Relaxed point defects in Bi2Pb2Te5 (P-3m1)

Each is one defect in a periodic cell, named by the atoms that it adds and removes. Nearby atoms may have rearranged, and its site needn't be the most stable one. Unless it was free, the lattice is the bulk crystal's, which may come from another functional.

One interstitial Pb atom (Bi14Pb15Te35, charge +2), loosely relaxed in r2SCAN+rVV10:
64
Lattice="-8.9513 7.7521 0 -11.1891 -3.876 0 -2.2378 3.876 17.9564" pbc="T T T"
Te -13.433 -0.007 0.012
Te -8.953 0.001 -0.002
Te -20.121 3.873 0.001
Te -11.2 3.887 0.004
Pb -11.204 -1.292 1.896
Pb -6.675 -1.309 1.862
Pb -17.903 2.58 1.906
Pb -13.421 2.594 1.94
Pb -8.997 2.562 1.865
Pb -4.501 2.62 1.87
Pb -11.192 6.477 1.893
Te -15.681 1.306 3.814
Te -11.191 1.267 3.818
Te -6.724 1.283 3.783
Te -2.279 1.32 3.794
Te -8.962 5.136 3.786
Te -17.869 5.193 3.787
Te -13.407 5.186 3.82
Bi -8.957 7.761 5.492
Bi -8.901 0.031 5.808
Bi -13.533 0.053 5.797
Bi -4.558 0.056 5.801
Bi -11.182 3.774 5.798
Bi -6.717 3.802 5.779
Bi -15.589 3.949 5.791
Te -6.662 6.433 7.338
Te -11.225 -1.204 7.366
Te -11.27 6.425 7.354
Te -13.447 2.593 7.512
Te -8.958 2.577 7.518
Te -4.512 2.588 7.529
Te -15.685 6.476 7.525
Pb -8.946 7.747 8.98
Te -15.631 1.287 10.429
Te -11.182 1.296 10.434
Te -6.689 1.285 10.442
Te -13.402 5.152 10.419
Te -8.917 5.076 10.591
Te -17.816 5.207 10.601
Te -11.237 9.071 10.613
Bi -11.238 3.843 12.146
Bi -13.421 0.073 12.173
Bi -8.958 0.102 12.155
Bi -15.576 3.823 12.152
Bi -6.608 3.823 12.158
Bi -13.501 7.678 12.163
Bi -8.945 7.748 12.464
Te -8.946 2.605 14.135
Te -4.455 2.573 14.138
Te -15.688 6.44 14.135
Te -13.413 2.589 14.171
Te -11.221 6.435 14.164
Te -6.673 6.434 14.158
Te -20.128 6.486 14.172
Pb -15.668 9.036 16.017
Pb -11.19 9.045 16.049
Pb -11.138 1.319 16.094
Pb -17.898 5.149 16.06
Pb -4.449 5.137 16.084
Pb -13.466 5.184 16.088
Pb -8.937 5.167 16.059
Te -6.704 3.884 17.942
Te -17.891 7.738 17.953
Te -8.97 7.755 17.951

One interstitial Pb atom (Bi14Pb15Te35, charge +3, atomic moments summing to 0.7 μB), relaxed in r2SCAN+rVV10:
64
Lattice="-8.9513 7.7521 0 -11.1891 -3.876 0 -2.2378 3.876 17.9564" pbc="T T T"
Te -11.19 -3.854 0.001
Te -13.451 -0.021 0.012
Te -8.933 0.008 0.013
Te -4.479 0.007 0
Te -15.638 3.836 0.006
Te -11.186 3.87 0.005
Te -6.737 3.929 0.012
Pb -4.521 2.583 1.819
Pb -6.711 -1.371 1.858
Pb -11.146 -1.246 1.868
Pb -17.981 2.639 1.886
Pb -13.418 2.587 1.879
Pb -8.969 2.569 1.87
Pb -11.188 6.459 1.869
Te -6.718 1.219 3.815
Te -15.72 1.313 3.813
Te -11.206 1.314 3.846
Te -2.223 1.338 3.803
Te -17.903 5.186 3.837
Te -13.409 5.165 3.844
Te -8.971 5.161 3.84
Bi -13.633 0.15 5.723
Bi -9.032 0.076 5.728
Bi -4.275 0.07 5.71
Bi -6.764 3.63 5.708
Bi -15.601 3.883 5.707
Bi -9.005 7.68 5.684
Bi -11.206 3.881 5.872
Te -11.388 -1.22 7.383
Te -6.746 6.285 7.352
Te -15.578 6.543 7.397
Te -13.477 2.611 7.505
Te -8.979 2.562 7.513
Te -4.518 2.579 7.472
Te -11.184 6.484 7.499
Pb -17.958 5.15 8.421
Te -15.595 1.287 10.405
Te -11.157 1.316 10.416
Te -6.715 1.319 10.423
Te -13.393 5.143 10.419
Te -8.936 5.198 10.421
Te -11.176 8.998 10.431
Te -17.818 5.187 11.239
Bi -13.385 -0.065 12.08
Bi -11.158 3.891 12.071
Bi -6.67 3.926 12.063
Bi -13.477 7.741 12.085
Bi -8.963 0.327 12.246
Bi -15.348 3.68 12.252
Bi -9.167 7.632 12.264
Te -4.477 2.591 14.067
Te -6.7 6.429 14.132
Te -20.16 6.479 14.143
Te -15.646 6.461 14.137
Te -13.304 2.509 14.181
Te -8.921 2.712 14.173
Te -11.277 6.427 14.167
Pb -17.896 5.143 15.975
Pb -4.489 5.145 15.997
Pb -15.622 9.026 15.992
Pb -11.207 9.09 15.991
Pb -11.081 1.257 16.07
Pb -13.49 5.144 16.053
Pb -8.931 5.265 16.077

Pb in place of one Te atom (Bi14Pb15Te34, charge -2), relaxed in r2SCAN+rVV10:
63
Lattice="-8.9513 7.7521 0 -11.1891 -3.876 0 -2.2378 3.876 17.9564" pbc="T T T"
Pb -11.193 -1.292 1.957
Pb -6.749 -1.274 1.957
Pb -17.879 2.571 1.993
Pb -13.433 2.556 1.964
Pb -8.958 2.613 2.002
Pb -4.504 2.574 2
Pb -11.166 6.483 1.967
Te -15.686 1.327 3.798
Te -11.187 1.288 3.818
Te -6.698 1.285 3.809
Te -2.218 1.299 3.834
Te -8.964 5.149 3.807
Te -17.912 5.167 3.813
Te -13.433 5.178 3.827
Bi -4.501 0.027 5.848
Bi -11.183 3.894 5.84
Bi -6.723 3.876 5.829
Bi -15.679 3.861 5.851
Bi -13.289 -0.079 6.038
Bi -9.092 -0.082 6.043
Bi -8.966 7.922 6.043
Te -13.44 2.603 7.515
Te -8.968 2.593 7.519
Te -4.507 2.596 7.522
Te -6.732 6.449 7.525
Te -15.688 6.455 7.526
Te -11.227 6.47 7.519
Pb -11.208 -1.29 8.017
Te -15.637 1.287 10.382
Te -11.167 1.296 10.363
Te -6.696 1.288 10.381
Te -17.876 5.158 10.375
Te -13.403 5.169 10.385
Te -8.925 5.17 10.382
Te -11.169 9.045 10.377
Bi -13.417 0.003 12.071
Bi -15.639 3.874 12.067
Bi -11.177 3.88 12.066
Bi -6.701 3.872 12.07
Bi -13.432 7.745 12.074
Bi -8.94 7.749 12.075
Bi -17.899 7.751 12.068
Te -15.669 6.464 14.049
Te -13.418 2.585 14.052
Te -8.945 2.573 14.05
Te -4.466 2.587 14.06
Te -20.139 6.458 14.057
Te -11.191 6.45 14.059
Te -6.709 6.461 14.053
Pb -11.18 1.301 16.035
Pb -17.896 5.17 16.033
Pb -13.436 5.171 16.037
Pb -8.936 5.17 16.031
Pb -4.46 5.16 16.032
Pb -15.656 9.044 16.042
Pb -11.175 9.028 16.033
Te -15.669 3.877 17.918
Te -11.197 3.876 17.91
Te -6.699 3.876 17.918
Te -2.246 3.873 17.906
Te -13.422 7.747 17.92
Te -8.939 7.744 17.898
Te -17.904 7.76 17.918

Pb in place of one Te atom (Bi14Pb15Te34, charge -1, atomic moments summing to 0.6 μB), relaxed in r2SCAN+rVV10:
63
Lattice="-8.9513 7.7521 0 -11.1891 -3.876 0 -2.2378 3.876 17.9564" pbc="T T T"
Pb -13.417 2.561 1.948
Pb -11.191 -1.284 1.953
Pb -6.744 -1.283 1.957
Pb -17.878 2.583 1.989
Pb -8.961 2.602 1.98
Pb -4.493 2.567 1.989
Pb -11.172 6.507 1.968
Te -15.665 1.315 3.824
Te -11.184 1.29 3.834
Te -6.688 1.288 3.817
Te -8.958 5.142 3.816
Te -17.913 5.169 3.828
Te -13.423 5.174 3.839
Te -2.214 1.303 3.86
Bi -4.481 0.025 5.837
Bi -15.69 3.897 5.847
Bi -11.179 3.876 5.835
Bi -6.725 3.874 5.837
Bi -9.031 -0.051 6.047
Bi -13.397 0.011 6.048
Bi -8.951 7.82 6.066
Te -13.455 2.628 7.547
Te -8.958 2.596 7.54
Te -11.224 6.445 7.543
Te -4.518 2.595 7.55
Te -6.718 6.437 7.553
Te -15.663 6.469 7.552
Pb -11.233 -1.284 7.892
Te -15.644 1.283 10.381
Te -11.164 1.263 10.354
Te -6.696 1.29 10.384
Te -17.911 5.182 10.352
Te -13.412 5.169 10.381
Te -8.926 5.169 10.379
Te -11.161 9.042 10.366
Bi -13.415 -0.013 12.059
Bi -15.639 3.856 12.061
Bi -11.182 3.897 12.052
Bi -6.707 3.874 12.069
Bi -17.9 7.747 12.067
Bi -13.445 7.746 12.077
Bi -8.944 7.752 12.065
Te -13.437 2.586 14.033
Te -8.953 2.582 14.049
Te -11.186 6.432 14.049
Te -15.657 6.459 14.046
Te -4.472 2.581 14.053
Te -20.139 6.456 14.058
Te -6.708 6.465 14.052
Pb -11.174 1.305 16.021
Pb -17.901 5.163 16.042
Pb -13.434 5.173 16.031
Pb -8.936 5.174 16.031
Pb -4.466 5.157 16.026
Pb -15.659 9.044 16.029
Pb -11.18 9.031 16.031
Te -13.422 -0.005 17.916
Te -15.659 3.872 17.92
Te -11.187 3.87 17.92
Te -6.698 3.875 17.921
Te -13.423 7.749 17.925
Te -8.94 7.749 17.906
Te -17.905 7.759 17.921

Bi in place of one Pb atom (Bi33Pb31Te80, charge +1), relaxed in r2SCAN+rVV10:
144
Lattice="17.9026 0 0 8.9513 15.5041 0 0 0 17.9564" pbc="T T T"
Te 17.903 0.052 0.048
Te 15.708 3.851 0.045
Te 20.095 3.85 0.046
Pb 4.49 2.582 1.931
Pb 8.949 2.58 1.934
Pb 13.406 2.581 1.932
Bi 17.898 2.578 1.944
Pb 6.711 6.457 1.939
Pb 11.184 6.456 1.939
Pb 15.65 6.47 1.934
Pb 20.148 6.47 1.933
Pb 8.948 10.33 1.938
Pb 13.421 10.332 1.932
Pb 17.9 10.336 1.931
Pb 22.376 10.33 1.934
Pb 11.193 14.192 1.933
Pb 15.666 14.205 1.931
Pb 20.134 14.205 1.931
Pb 24.605 14.189 1.931
Te 2.202 1.319 3.813
Te 15.713 1.318 3.813
Te 17.91 5.118 3.811
Te 6.721 1.294 3.864
Te 11.194 1.294 3.863
Te 4.483 5.172 3.862
Te 8.957 5.171 3.863
Te 13.432 5.172 3.863
Te 6.72 9.047 3.863
Te 11.196 9.048 3.863
Te 15.669 9.053 3.863
Te 20.146 9.05 3.865
Te 8.957 12.921 3.862
Te 13.436 12.921 3.864
Te 17.909 12.925 3.865
Te 22.381 12.921 3.866
Bi 8.944 0.019 5.855
Bi 17.9 0.004 5.871
Bi 6.706 3.886 5.87
Bi 11.182 3.885 5.87
Bi 15.656 3.879 5.872
Bi 20.136 3.881 5.874
Bi 8.945 7.756 5.873
Bi 13.415 7.753 5.87
Bi 17.892 7.779 5.885
Bi 22.377 7.754 5.869
Bi 6.713 11.629 5.871
Bi 11.177 11.629 5.87
Bi 15.646 11.625 5.857
Bi 20.145 11.623 5.856
Bi 13.441 15.498 5.884
Bi 22.351 15.496 5.887
Te 4.473 2.585 7.533
Te 8.947 2.591 7.53
Te 13.427 2.585 7.532
Te 17.899 2.587 7.53
Te 6.71 6.464 7.532
Te 11.185 6.463 7.532
Te 15.663 6.458 7.53
Te 20.133 6.467 7.529
Te 8.948 10.337 7.533
Te 13.421 10.338 7.531
Te 17.898 10.329 7.528
Te 22.377 10.337 7.53
Te 11.19 14.219 7.527
Te 15.658 14.218 7.526
Te 20.142 14.217 7.527
Te 24.617 14.219 7.526
Te 2.239 1.289 10.417
Te 6.714 1.292 10.418
Te 11.193 1.294 10.417
Te 15.667 1.29 10.417
Te 4.477 5.164 10.419
Te 8.953 5.171 10.42
Te 13.429 5.165 10.418
Te 17.905 5.165 10.417
Te 6.721 9.037 10.424
Te 11.186 9.037 10.425
Te 15.665 9.038 10.418
Te 20.145 9.037 10.417
Te 8.955 12.916 10.419
Te 13.427 12.917 10.417
Te 17.905 12.915 10.418
Te 22.383 12.915 10.418
Bi 2.24 3.87 12.073
Bi 6.716 3.867 12.076
Bi 11.197 3.868 12.077
Bi 15.674 3.87 12.073
Bi 4.476 7.746 12.077
Bi 8.958 7.747 12.071
Bi 13.44 7.748 12.076
Bi 17.908 7.748 12.074
Bi 6.717 11.628 12.077
Bi 11.199 11.628 12.077
Bi 15.668 11.623 12.08
Bi 20.148 11.622 12.08
Bi 8.957 15.502 12.072
Bi 13.432 15.499 12.073
Bi 17.909 15.502 12.078
Bi 22.384 15.499 12.073
Te 4.467 2.58 14.09
Te 8.944 2.579 14.087
Te 13.421 2.579 14.089
Te 17.896 2.58 14.087
Te 6.693 6.448 14.108
Te 11.195 6.449 14.107
Te 15.659 6.454 14.09
Te 20.133 6.455 14.09
Te 13.42 10.331 14.087
Te 17.896 10.334 14.085
Te 22.372 10.331 14.088
Te 8.945 10.351 14.108
Te 11.181 14.211 14.09
Te 15.658 14.205 14.085
Te 20.133 14.206 14.084
Te 24.609 14.211 14.089
Pb 2.249 1.291 15.995
Pb 6.717 1.291 16.008
Pb 11.19 1.29 16.008
Pb 15.661 1.291 15.995
Pb 4.49 5.177 15.995
Pb 8.955 5.17 16.013
Pb 13.418 5.177 15.995
Pb 17.905 5.178 15.995
Pb 6.714 9.047 16.013
Pb 11.193 9.049 16.014
Pb 15.67 9.05 16.008
Pb 20.139 9.05 16.009
Pb 8.953 12.91 15.993
Pb 13.433 12.924 16.008
Pb 17.905 12.923 16.009
Pb 22.376 12.923 16.008
Te 13.427 7.748 17.95
Te 11.184 11.63 17.949
Te 8.951 0 17.952
Te 13.426 -0.001 17.952
Te 6.71 3.876 17.951
Te 11.191 3.875 17.95
Te 4.474 7.75 17.95
Te 8.951 7.751 17.951
Te 17.902 7.752 17.953
Te 6.715 11.629 17.95
Te 15.663 11.627 17.952
Te 20.141 11.627 17.952
Te 13.427 15.503 17.953

Pb in place of one Bi atom (Bi31Pb33Te80, charge -1), relaxed in r2SCAN+rVV10:
144
Lattice="17.9026 0 0 8.9513 15.5041 0 0 0 17.9564" pbc="T T T"
Te 8.948 0.003 0
Te 17.901 0.001 0
Te 13.425 7.753 -0.001
Te 17.901 7.752 0
Te 22.376 7.752 -0.001
Te 15.662 11.631 0.001
Te 20.14 11.63 0.001
Pb 15.652 6.453 1.946
Pb 20.138 6.454 1.946
Pb 13.412 10.332 1.947
Pb 17.896 10.334 1.942
Pb 22.377 10.331 1.945
Pb 15.656 14.217 1.947
Pb 20.132 14.217 1.946
Pb 4.466 2.582 1.956
Pb 8.941 2.584 1.951
Pb 13.419 2.58 1.956
Pb 17.893 2.569 1.968
Pb 6.706 6.458 1.952
Pb 11.18 6.457 1.953
Pb 8.944 10.336 1.956
Pb 11.17 14.217 1.969
Pb 24.619 14.216 1.965
Te 2.271 1.314 3.835
Te 15.634 1.314 3.833
Te 8.955 12.886 3.832
Te 6.719 1.303 3.858
Te 11.182 1.302 3.856
Te 4.483 5.176 3.859
Te 8.952 5.175 3.87
Te 13.421 5.176 3.855
Te 17.905 5.175 3.863
Te 6.715 9.041 3.857
Te 11.189 9.041 3.856
Te 15.668 9.049 3.861
Te 20.143 9.05 3.861
Te 13.431 12.924 3.864
Te 17.904 12.925 3.862
Te 22.378 12.924 3.862
Bi 8.938 0.008 5.868
Pb 17.89 0.007 5.889
Bi 6.694 3.877 5.87
Bi 11.186 3.875 5.869
Bi 15.686 3.873 5.898
Bi 20.099 3.874 5.9
Bi 8.941 7.768 5.87
Bi 13.415 7.755 5.868
Bi 17.895 7.757 5.875
Bi 22.372 7.758 5.869
Bi 15.655 11.632 5.877
Bi 20.131 11.634 5.876
Bi 11.188 11.663 5.899
Bi 24.597 11.667 5.899
Bi 13.391 15.487 5.899
Bi 22.39 15.489 5.898
Te 4.462 2.584 7.533
Te 8.946 2.588 7.528
Te 13.432 2.584 7.534
Te 6.709 6.465 7.528
Te 11.184 6.463 7.528
Te 15.656 6.472 7.53
Te 20.141 6.476 7.53
Te 13.428 10.333 7.533
Te 17.899 10.339 7.531
Te 22.367 10.335 7.535
Te 8.946 10.354 7.533
Te 15.667 14.213 7.531
Te 20.123 14.216 7.528
Te 17.896 2.664 7.575
Te 11.245 14.179 7.573
Te 24.546 14.18 7.575
Te 2.236 1.291 10.42
Te 6.714 1.288 10.422
Te 11.188 1.289 10.422
Te 15.665 1.29 10.42
Te 4.474 5.169 10.423
Te 8.95 5.167 10.42
Te 13.427 5.168 10.422
Te 17.899 5.19 10.434
Te 6.711 9.044 10.424
Te 11.188 9.044 10.424
Te 15.666 9.046 10.429
Te 20.133 9.045 10.431
Te 8.951 12.92 10.422
Te 13.444 12.907 10.433
Te 17.899 12.91 10.431
Te 22.357 12.908 10.434
Bi 2.239 3.879 12.082
Bi 6.719 3.874 12.086
Bi 11.189 3.875 12.086
Bi 15.668 3.878 12.082
Bi 4.477 7.75 12.087
Bi 8.954 7.747 12.087
Bi 13.429 7.749 12.087
Bi 17.904 7.753 12.097
Bi 6.712 11.625 12.083
Bi 11.197 11.624 12.084
Bi 15.669 11.623 12.098
Bi 20.14 11.623 12.097
Bi 8.955 15.502 12.081
Bi 13.433 15.498 12.083
Bi 17.906 15.499 12.086
Bi 22.379 15.499 12.082
Te 4.466 2.58 14.085
Te 8.944 2.576 14.081
Te 13.422 2.581 14.086
Te 17.895 2.581 14.088
Te 6.703 6.458 14.081
Te 11.183 6.459 14.082
Te 15.654 6.456 14.092
Te 20.135 6.457 14.091
Te 8.943 10.336 14.086
Te 13.415 10.331 14.094
Te 17.895 10.335 14.113
Te 22.373 10.333 14.09
Te 11.181 14.21 14.088
Te 15.658 14.213 14.092
Te 20.134 14.213 14.091
Te 24.609 14.21 14.088
Pb 2.242 1.298 16.018
Pb 6.712 1.304 16.024
Pb 11.193 1.303 16.023
Pb 15.665 1.297 16.019
Pb 4.481 5.167 16.023
Pb 8.952 5.172 16.022
Pb 13.423 5.167 16.024
Pb 17.904 5.17 16.019
Pb 6.722 9.046 16.022
Pb 11.183 9.047 16.025
Pb 15.665 9.048 16.016
Pb 20.144 9.048 16.016
Pb 8.953 12.922 16.019
Pb 13.427 12.926 16.019
Pb 17.905 12.926 16.016
Pb 22.382 12.925 16.018
Te 6.718 3.882 17.936
Te 11.179 3.882 17.936
Te 8.948 7.743 17.935
Te 4.473 0 17.953
Te 13.425 -0.001 17.954
Te 15.665 3.877 17.954
Te 20.136 3.877 17.953
Te 11.188 11.63 17.954
Te 24.614 11.63 17.953

Bi in place of one Te atom (Bi33Pb32Te79, charge -1), relaxed in r2SCAN+rVV10:
144
Lattice="17.9026 0 0 8.9513 15.5041 0 0 0 17.9564" pbc="T T T"
Te -0.001 0.002 0.001
Te 4.473 0.001 0.002
Te 8.951 0 0
Te 13.43 0.001 0.003
Te 6.711 3.874 -0.002
Te 11.189 3.873 -0.001
Te 15.665 3.876 0.001
Te 20.138 3.875 0.001
Te 17.902 7.75 0.003
Te 22.372 7.752 -0.001
Te 15.665 11.63 -0.001
Te 20.139 11.63 -0.001
Pb 8.944 2.589 1.944
Pb 13.414 10.328 1.944
Pb 17.897 10.33 1.943
Pb 22.379 10.33 1.943
Pb 15.655 14.21 1.943
Pb 20.137 14.212 1.942
Pb 4.451 2.589 1.976
Pb 13.435 2.59 1.974
Pb 17.895 2.579 1.964
Pb 11.199 6.447 1.969
Pb 15.658 6.438 1.975
Pb 20.132 6.439 1.974
Pb 6.694 6.45 1.968
Pb 8.946 10.349 1.969
Pb 11.165 14.217 1.976
Pb 24.625 14.219 1.974
Te 4.511 5.19 3.834
Te 13.399 5.187 3.835
Te 8.954 12.883 3.832
Te 2.235 1.296 3.873
Te 6.716 1.293 3.864
Te 11.191 1.295 3.863
Te 15.673 1.297 3.872
Te 8.954 5.173 3.862
Te 17.905 5.164 3.875
Te 6.714 9.049 3.863
Te 11.192 9.049 3.862
Te 15.67 9.048 3.864
Te 20.142 9.048 3.863
Te 13.432 12.924 3.864
Te 17.906 12.924 3.856
Te 22.38 12.925 3.863
Bi 4.458 0.009 5.881
Bi 8.943 0.007 5.879
Bi 13.428 0.011 5.879
Bi 6.687 3.882 5.867
Bi 11.197 3.883 5.867
Bi 13.425 7.739 5.866
Bi 17.895 7.746 5.881
Bi 22.365 7.741 5.868
Bi 8.943 7.755 5.866
Bi 11.169 11.644 5.866
Bi 15.655 11.63 5.879
Bi 20.136 11.632 5.878
Bi 24.621 11.646 5.867
Bi 17.894 0.108 6.016
Bi 15.748 3.829 6.01
Bi 20.042 3.832 6.007
Te 4.477 2.583 7.546
Te 8.948 2.595 7.521
Te 13.42 2.582 7.547
Te 6.71 6.463 7.531
Te 11.186 6.463 7.529
Te 15.664 6.471 7.547
Te 20.137 6.47 7.549
Te 8.949 10.34 7.529
Te 13.415 10.333 7.522
Te 17.901 10.338 7.533
Te 22.387 10.339 7.521
Te 11.195 14.212 7.547
Te 15.662 14.213 7.532
Te 20.14 14.216 7.533
Te 24.606 14.214 7.549
Bi 17.897 2.589 7.868
Te 2.241 1.289 10.428
Te 6.719 1.288 10.428
Te 11.181 1.287 10.431
Te 15.656 1.285 10.431
Te 4.478 5.168 10.431
Te 8.951 5.166 10.428
Te 13.423 5.168 10.431
Te 17.901 5.175 10.43
Te 6.713 9.042 10.429
Te 11.188 9.042 10.427
Te 20.142 9.049 10.427
Te 15.66 9.051 10.428
Te 8.95 12.916 10.431
Te 13.43 12.913 10.429
Te 17.896 12.912 10.438
Te 22.372 12.912 10.43
Bi 2.247 3.877 12.091
Bi 6.723 3.873 12.093
Bi 11.188 3.873 12.094
Bi 15.664 3.876 12.09
Bi 8.956 7.748 12.092
Bi 4.483 7.753 12.093
Bi 13.427 7.754 12.094
Bi 17.906 7.774 12.091
Bi 6.716 11.619 12.094
Bi 11.195 11.619 12.094
Bi 15.664 11.623 12.098
Bi 20.145 11.623 12.096
Bi 8.956 15.496 12.091
Bi 13.449 15.491 12.092
Bi 17.906 15.502 12.095
Bi 22.365 15.489 12.093
Te 4.469 2.581 14.091
Te 8.946 2.579 14.093
Te 13.424 2.581 14.09
Te 17.897 2.582 14.091
Te 6.705 6.454 14.086
Te 11.186 6.454 14.087
Te 15.661 6.456 14.09
Te 20.132 6.456 14.09
Te 8.946 10.335 14.088
Te 13.42 10.332 14.095
Te 17.898 10.332 14.099
Te 22.371 10.333 14.094
Te 11.182 14.21 14.091
Te 15.656 14.212 14.099
Te 20.136 14.211 14.096
Te 24.612 14.211 14.089
Pb 2.243 1.296 16.027
Pb 6.713 1.304 16.032
Pb 11.197 1.301 16.031
Pb 15.667 1.296 16.026
Pb 4.483 5.175 16.027
Pb 8.954 5.185 16.046
Pb 13.427 5.174 16.027
Pb 17.905 5.174 16.026
Pb 6.729 9.04 16.047
Pb 11.179 9.04 16.047
Pb 15.665 9.042 16.031
Pb 20.147 9.042 16.031
Pb 8.955 12.919 16.028
Pb 13.423 12.924 16.031
Pb 17.906 12.924 16.024
Pb 22.389 12.925 16.029
Te 8.953 7.75 17.923
Te 13.432 7.753 17.954
Te 11.191 11.631 17.954
Te 24.612 11.631 17.954
